Relaxed structures: I41/amd Sn(110) on R-3m BaTiF6(11-20)

7 cells of Sn(110) on 3 of BaTiF6(11-20), with [1-15] along [2-201]; the film is strained by +1.8% and −2.5% in the plane and +0.3% along its normal. The learned potential PET-MAD placed the film on the substrate, for up to three pairs of terminations. DFT then relaxed up to 6 Å on each side of the interface, with the rest of the substrate held and the rest of the film rigid, and the same atoms of each slab alone.

The interface (Ba15F90Sn42Ti15), relaxed in r2SCAN+rVV10:
162
Lattice="-6.2128 6.2508 0 -8.395 -6.2508 0 0 0 44.8" pbc="T T F"
F -7.787 -3.911 7.283
F -10.35 -2.344 7.275
F -5.481 -2.344 7.275
F -9.13 2.34 7.283
F -4.261 2.34 7.283
F -6.825 3.907 7.275
Ti -11.499 -3.126 8.47
Ti -6.63 -3.126 8.47
F -12.365 -1.443 8.487
F -7.496 -1.443 8.487
F -2.627 -1.443 8.487
F -11.979 1.442 8.481
F -7.11 1.442 8.481
F -2.24 1.442 8.481
Ti -7.973 3.125 8.47
Ba -8.393 -6.25 8.685
Ba -9.737 0.001 8.685
Ba -4.867 0.001 8.685
F -10.345 -2.49 9.844
F -5.476 -2.49 9.844
F -6.819 3.761 9.844
F -7.778 -3.759 9.85
F -9.122 2.492 9.85
F -4.253 2.492 9.85
F -13.371 -0.618 10.99
F -8.502 -0.618 10.99
F -3.632 -0.618 10.99
F -10.978 0.617 10.988
F -6.109 0.617 10.988
F -1.24 0.617 10.988
F -6.706 -4.532 12.278
Ba -9.067 -3.125 12.278
Ba -4.197 -3.125 12.278
F -11.428 -1.719 12.278
F -6.558 -1.719 12.278
Ti -12.173 0 12.278
Ti -7.304 0 12.278
Ti -2.435 0 12.278
F -8.049 1.719 12.278
F -3.18 1.719 12.278
Ba -5.541 3.125 12.278
F -7.902 4.532 12.278
F -13.379 -0.618 13.572
F -8.51 -0.618 13.572
F -3.641 -0.618 13.572
F -10.967 0.618 13.572
F -6.098 0.618 13.572
F -1.228 0.618 13.572
F -7.838 -3.744 14.657
F -10.295 -2.507 14.657
F -5.426 -2.507 14.657
F -9.182 2.507 14.657
F -4.313 2.507 14.657
F -6.769 3.744 14.657
Ti -6.632 -3.125 15.951
F -12.247 -1.406 15.951
F -7.378 -1.406 15.951
F -2.508 -1.406 15.951
Ba -9.739 0 15.951
Ba -4.869 0 15.951
Ba 0 0 15.951
F -12.099 1.406 15.951
F -7.23 1.406 15.951
F -2.361 1.406 15.951
Ti -7.976 3.125 15.951
Ti -3.106 3.125 15.951
F -7.838 -3.744 17.244
F -10.295 -2.507 17.244
F -5.426 -2.507 17.244
F -9.182 2.507 17.244
F -4.313 2.507 17.244
F -6.769 3.744 17.244
F -13.379 -0.618 18.33
F -8.51 -0.618 18.33
F -3.641 -0.618 18.33
F -10.967 0.618 18.33
F -6.098 0.618 18.33
F -1.228 0.618 18.33
F -6.71 -4.543 19.627
F -11.422 -1.712 19.627
F -6.556 -1.71 19.612
Ti -12.172 -0.001 19.607
Ti -7.304 -0.002 19.604
Ti -2.433 -0.002 19.603
F -8.057 1.707 19.628
F -3.185 1.707 19.621
F -7.895 4.541 19.618
Ba -9.069 -3.126 19.673
Ba -10.409 3.122 19.665
Ba -5.54 3.125 19.673
F -13.366 -0.625 20.92
F -8.491 -0.631 20.924
F -3.626 -0.633 20.915
F -10.973 0.62 20.916
F -6.106 0.625 20.913
F -1.242 0.626 20.919
F -7.8 -3.759 22.043
F -5.486 -2.488 22.004
F -4.258 2.484 22.04
F -6.83 3.772 22.042
F -10.341 -2.478 22.082
F -9.143 2.474 22.07
Ba -8.393 -6.238 23.212
Ba -9.737 -0.01 23.226
Ba -4.872 -0.008 23.19
Ti -6.619 -3.126 23.386
F -12.364 -1.449 23.427
F -7.436 -1.419 23.419
F -2.631 -1.449 23.419
F -12.021 1.417 23.386
F -2.268 1.432 23.421
F -7.102 1.455 23.414
Ti -7.977 3.126 23.408
Ti -3.118 3.12 23.42
F -7.792 -3.826 24.614
F -5.389 -2.421 24.556
F -4.319 2.335 24.595
F -9.099 2.355 24.649
F -6.8 3.929 24.6
F -10.377 -2.406 24.668
Sn -9.334 -4.863 27.209
Sn -9.485 -0.242 27.249
Sn -12.481 0.555 27.203
Sn -3.506 -2.012 27.299
Sn -6.508 -1.093 27.291
Sn -6.753 3.231 27.417
Sn -3.805 2.386 27.499
Sn -5.555 -3.499 29.122
Sn -8.541 -2.648 29.106
Sn -11.446 -1.585 29.27
Sn -2.829 0.051 29.35
Sn -8.813 1.831 29.275
Sn -6.054 5.471 29.258
Sn -5.838 0.912 29.382
Sn -8.127 -4.888 31.428
Sn -5.403 -1.407 31.439
Sn -8.371 -0.479 31.425
Sn -2.705 2.222 31.447
Sn -5.683 3.141 31.442
Sn -8.645 3.99 31.442
Sn -11.366 0.48 31.456
Sn -7.009 -2.988 33.503
Sn -9.984 -2.095 33.503
Sn -12.958 -1.202 33.503
Sn -1.325 -0.309 33.503
Sn -4.299 0.584 33.503
Sn -7.273 1.477 33.503
Sn -10.248 2.37 33.503
Sn -9.849 -4.33 35.64
Sn -4.164 -1.651 35.64
Sn -7.138 -0.758 35.64
Sn -10.113 0.135 35.64
Sn -13.087 1.028 35.64
Sn -4.428 2.814 35.64
Sn -7.402 3.707 35.64
Sn -5.52 -3.437 37.609
Sn -8.494 -2.544 37.609
Sn -11.468 -1.651 37.609
Sn -2.809 0.135 37.609
Sn -5.784 1.028 37.609
Sn -8.758 1.921 37.609
Sn -6.048 5.493 37.609

The strained slab of I41/amd Sn(110) alone (Sn42), relaxed in r2SCAN+rVV10:
42
Lattice="-6.2128 6.2508 0 -8.395 -6.2508 0 0 0 24" pbc="T T F"
Sn -9.226 -4.739 6.822
Sn -3.542 -2.06 6.823
Sn -6.516 -1.167 6.823
Sn -9.49 -0.274 6.822
Sn -12.464 0.619 6.823
Sn -3.805 2.405 6.825
Sn -6.78 3.297 6.823
Sn -5.537 -3.478 8.769
Sn -8.511 -2.586 8.768
Sn -11.485 -1.692 8.769
Sn -2.827 0.093 8.769
Sn -5.801 0.986 8.77
Sn -8.775 1.879 8.768
Sn -6.065 5.451 8.768
Sn -8.095 -4.912 10.965
Sn -5.384 -1.34 10.965
Sn -8.359 -0.447 10.965
Sn -11.333 0.446 10.966
Sn -2.674 2.232 10.965
Sn -5.649 3.125 10.965
Sn -8.623 4.018 10.965
Sn -6.999 -2.956 13.021
Sn -9.974 -2.063 13.021
Sn -12.948 -1.17 13.021
Sn -1.315 -0.277 13.021
Sn -4.289 0.616 13.021
Sn -7.263 1.509 13.021
Sn -10.238 2.402 13.021
Sn -9.839 -4.297 15.158
Sn -4.154 -1.619 15.158
Sn -7.129 -0.726 15.158
Sn -10.103 0.167 15.158
Sn -13.077 1.06 15.158
Sn -4.418 2.846 15.158
Sn -7.393 3.739 15.158
Sn -5.51 -3.405 17.127
Sn -8.484 -2.512 17.127
Sn -11.459 -1.619 17.127
Sn -2.8 0.167 17.127
Sn -5.774 1.06 17.127
Sn -8.748 1.953 17.127
Sn -6.038 5.525 17.127
